Relaxed point defects in SiC2N4 (Pn-3m)

Each is one defect in a periodic cell, named by the atoms that it adds and removes. Nearby atoms may have rearranged, and its site needn't be the most stable one. Unless it was free, the lattice is the bulk crystal's, which may come from another functional.

One interstitial F atom (C16FN32Si8, charge -1), loosely relaxed in HSE06:
57
Lattice="6.6413 -6.6413 -6.6413 6.6413 6.6413 -6.6413 6.6413 -6.6413 6.6413" pbc="T T T"
C 13.274 -3.296 -9.937
N 10.746 -0.599 -9.358
N 12.576 -2.612 -9.24
Si 11.648 -1.559 -8.31
N 12.694 -0.575 -7.433
N 10.645 -2.389 -7.284
C 16.616 -3.368 -6.608
C 9.945 -3.081 -6.571
C 6.729 -0.011 -6.596
F 9.572 -6.081 -6.092
N 13.938 -6.005 -6.049
N 15.839 -4.031 -5.974
N 7.415 0.752 -5.967
N 7.159 -5.896 -5.907
N 9.285 2.748 -5.898
N 9.228 -3.699 -5.843
Si 8.542 -5.147 -5.15
Si 14.868 -5.041 -5.049
Si 8.34 1.733 -4.968
N 15.831 -6.007 -4.071
N 7.446 -4.124 -4.12
N 13.877 -4.096 -4.076
N 9.323 0.775 -4.002
N 7.324 2.645 -3.987
N 9.225 -5.856 -3.706
C 6.688 -3.489 -3.471
C 16.61 -6.621 -3.391
C 13.189 -3.389 -3.388
C 13.293 -9.949 -3.294
C 3.381 -0.022 -3.306
C 9.979 0.04 -3.313
C 9.953 -6.587 -3.105
N 5.876 -2.843 -2.806
N 12.493 -2.689 -2.705
N 4.113 -0.752 -2.701
N 12.604 -9.256 -2.597
N 10.637 -0.687 -2.62
N 10.667 -7.306 -2.434
Si 5.082 -1.809 -1.804
Si 11.627 -1.672 -1.68
Si 11.66 -8.312 -1.57
N 6.15 -0.888 -0.875
N 4.07 -2.669 -0.756
N 12.666 -0.754 -0.773
N 10.655 -2.621 -0.686
N 10.75 -9.348 -0.602
N 12.691 -7.414 -0.587
C 6.709 -0.124 -0.138
C 6.735 -6.587 -0.03
C 3.359 -3.281 -0.011
C 9.996 -3.313 0.041
C 13.255 -0.004 -0.018
N 7.426 -5.96 0.729
N 9.342 -4.001 0.78
Si 8.351 -4.972 1.723
N 7.335 -3.997 2.638
N 9.288 -5.924 2.727

One interstitial F atom (C16FN32Si8, atomic moments summing to 0.7 μB), loosely relaxed in HSE06:
57
Lattice="6.6413 -6.6413 -6.6413 6.6413 6.6413 -6.6413 6.6413 -6.6413 6.6413" pbc="T T T"
C 13.185 -3.306 -9.873
N 10.648 -0.519 -9.333
N 12.559 -2.493 -9.249
Si 11.658 -1.411 -8.329
N 12.697 -0.353 -7.534
N 10.734 -2.249 -7.195
C 10.203 -3.182 -6.651
C 16.511 -3.396 -6.593
C 6.714 -0.065 -6.503
C 9.88 3.368 -6.467
F 10.475 -6.517 -6.315
N 7.858 -6.185 -6.232
N 13.88 -6.119 -6.18
N 9.631 -4.063 -6.063
N 15.712 -4.088 -6.022
N 7.429 0.678 -5.886
N 9.159 2.798 -5.694
Si 9.323 -5.649 -5.627
Si 14.74 -5.123 -5.125
Si 8.254 1.678 -4.818
N 13.654 -4.219 -4.212
N 15.682 -6.076 -4.111
N 9.475 -5.941 -3.978
N 7.422 -3.488 -3.907
N 9.283 0.767 -3.854
N 7.151 2.501 -3.851
C 13.079 -3.474 -3.461
C 16.491 -6.613 -3.402
C 6.382 -3.169 -3.399
C 13.155 -9.853 -3.345
C 10.059 -6.609 -3.155
C 9.99 0.052 -3.195
N 5.269 -2.889 -2.918
N 12.476 -2.744 -2.723
N 12.472 -9.213 -2.593
N 3.796 -0.676 -2.525
N 10.704 -0.644 -2.525
N 10.59 -7.233 -2.276
Si 4.787 -1.75 -1.703
Si 11.701 -1.686 -1.668
Si 11.6 -8.316 -1.469
N 6.143 -1.004 -1.045
N 12.858 -0.776 -0.846
N 3.967 -2.684 -0.58
N 10.67 -9.344 -0.52
N 12.658 -7.46 -0.486
N 10.798 -2.553 -0.548
C 6.669 -0.231 -0.276
C 0.406 -0.172 -0.224
C 6.763 -6.427 -0.104
C 10.08 -3.215 0.151
N 7.491 -5.857 0.665
N 9.382 -3.869 0.88
Si 8.289 -4.824 1.723
N 7.175 -3.845 2.516
N 9.128 -5.742 2.861
C 9.79 -6.535 3.473

One interstitial F atom (C16FN32Si8, charge +1), loosely relaxed in HSE06:
57
Lattice="6.6413 -6.6413 -6.6413 6.6413 6.6413 -6.6413 6.6413 -6.6413 6.6413" pbc="T T T"
N 10.788 -0.748 -9.455
N 12.666 -2.758 -9.355
Si 11.732 -1.701 -8.439
N 12.721 -0.732 -7.487
N 10.708 -2.606 -7.426
C 16.547 -3.285 -6.809
C 10.034 -3.246 -6.677
C 9.959 3.098 -6.551
C 13.17 -6.61 -6.527
N 15.9 -3.972 -6.064
N 6.985 -5.327 -6.04
N 13.918 -5.886 -5.924
N 9.355 -3.902 -5.917
N 7.35 0.375 -5.933
N 9.323 2.311 -5.9
Si 15.008 -4.963 -5.037
Si 8.314 1.353 -4.955
Si 8.325 -4.733 -4.918
N 8.936 -6.142 -4.28
N 16.054 -5.96 -4.175
N 9.284 0.352 -3.973
N 7.357 2.315 -3.961
N 14.146 -3.986 -3.946
N 7.506 -3.751 -3.861
C 9.73 -6.696 -3.536
C 16.733 -6.672 -3.483
C 6.692 3.102 -3.339
C 13.517 -3.319 -3.183
C 6.701 -3.165 -3.168
C 10.025 -0.226 -3.235
C 3.193 -0.071 -3.187
N 12.511 -9.119 -2.869
N 10.489 -7.27 -2.819
N 5.93 -2.575 -2.474
N 3.845 -0.776 -2.462
N 10.773 -0.816 -2.484
N 12.905 -2.633 -2.391
Si 11.516 -8.228 -1.848
Si 11.73 -1.81 -1.561
Si 4.866 -1.687 -1.485
N 10.555 -9.25 -0.923
N 12.431 -7.213 -0.864
N 3.959 -2.763 -0.564
N 12.659 -0.613 -0.564
N 5.764 -0.684 -0.478
N 10.916 -2.737 -0.449
C 6.719 -6.683 -0.096
C 13.214 -6.741 -0.078
C 13.16 -13.019 0.015
F 12.912 -10.857 0.109
C 10.121 -3.419 0.162
N 7.367 -5.991 0.645
N 9.356 -4.096 0.78
Si 8.278 -5.043 1.691
N 7.273 -4.024 2.576
N 9.16 -6.013 2.745
C 6.572 -3.253 3.177
